Relaxed surfaces of GaHf3N2 (P63/mmc)

Miller indices refer to the conventional cell with roughly a = 3.2 Å, c = 19.3 Å. A slab's termination, or an adsorbate's site, needn't be the most stable one. Unless it was free, the lattice is the bulk crystal's, which may come from another functional.

A (0001) slab with H added as an adsorbate (Ga8HHf24N16), relaxed in RPBE with the first 24 atoms held:
49
Lattice="6.4349 0 0 -3.2175 5.5728 0 0 0 32.3067" pbc="T T F"
Ga 0 0 6.228
Ga 3.217 0 6.228
Ga -1.609 2.786 6.228
Ga 1.609 2.786 6.228
Hf 1.609 0.929 8.462
Hf 4.826 0.929 8.462
Hf 0 3.715 8.462
Hf 3.217 3.715 8.462
N 0 1.858 9.831
N 3.217 1.858 9.831
N -1.609 4.644 9.831
N 1.609 4.644 9.831
Hf 0 0 11.136
Hf 3.217 0 11.136
Hf -1.609 2.786 11.136
Hf 1.609 2.786 11.136
N 1.609 0.929 12.441
N 4.826 0.929 12.441
N 0 3.715 12.441
N 3.217 3.715 12.441
Hf 0 1.858 13.785
Hf 3.217 1.858 13.785
Hf -1.609 4.644 13.785
Hf 1.609 4.644 13.785
Ga 0 0 16.027
Ga 3.217 0.001 16.028
Ga 1.61 2.786 16.028
Ga 4.825 2.786 16.028
Hf 0 1.858 18.261
Hf 3.217 1.858 18.261
Hf -1.609 4.644 18.261
Hf 1.609 4.644 18.261
N 1.61 0.93 19.585
N 4.824 0.93 19.585
N 0 3.715 19.585
N 3.217 3.713 19.585
Hf 0 0 20.889
Hf 3.217 0.006 20.905
Hf 1.614 2.784 20.905
Hf 4.821 2.784 20.905
N 0 1.844 22.199
N 3.217 1.858 22.184
N -1.62 4.651 22.199
N 1.62 4.651 22.199
Hf 1.629 0.94 23.535
Hf 4.806 0.94 23.535
Hf 0 3.715 23.528
Hf 3.217 3.692 23.535
H 0 0 24.471

A (0001) slab with H added as an adsorbate (Ga8HHf24N16), relaxed in RPBE with the first 24 atoms held:
49
Lattice="6.4349 0 0 -3.2175 5.5728 0 0 0 32.3067" pbc="T T F"
Ga 0 0 6.228
Ga 3.217 0 6.228
Ga -1.609 2.786 6.228
Ga 1.609 2.786 6.228
Hf 1.609 0.929 8.462
Hf 4.826 0.929 8.462
Hf 0 3.715 8.462
Hf 3.217 3.715 8.462
N 0 1.858 9.831
N 3.217 1.858 9.831
N -1.609 4.644 9.831
N 1.609 4.644 9.831
Hf 0 0 11.136
Hf 3.217 0 11.136
Hf -1.609 2.786 11.136
Hf 1.609 2.786 11.136
N 1.609 0.929 12.441
N 4.826 0.929 12.441
N 0 3.715 12.441
N 3.217 3.715 12.441
Hf 0 1.858 13.785
Hf 3.217 1.858 13.785
Hf -1.609 4.644 13.785
Hf 1.609 4.644 13.785
Ga 0 0 16.027
Ga 3.217 0 16.027
Ga -1.609 2.787 16.027
Ga 1.609 2.787 16.027
Hf 0 1.858 18.26
Hf 3.217 1.857 18.261
Hf -1.608 4.645 18.261
Hf 1.608 4.645 18.261
N 1.608 0.929 19.586
N 4.827 0.929 19.586
N 0 3.714 19.586
N 3.217 3.715 19.576
Hf 3.217 0 20.902
Hf 1.611 2.788 20.895
Hf 4.824 2.788 20.895
Hf 3.217 5.57 20.895
N 3.217 1.843 22.197
N 0 1.858 22.173
N -1.596 4.651 22.197
N 1.596 4.651 22.197
Hf 3.217 3.715 23.496
Hf 1.587 0.941 23.561
Hf 4.847 0.941 23.561
Hf 0 3.691 23.561
H 0 1.858 24.683
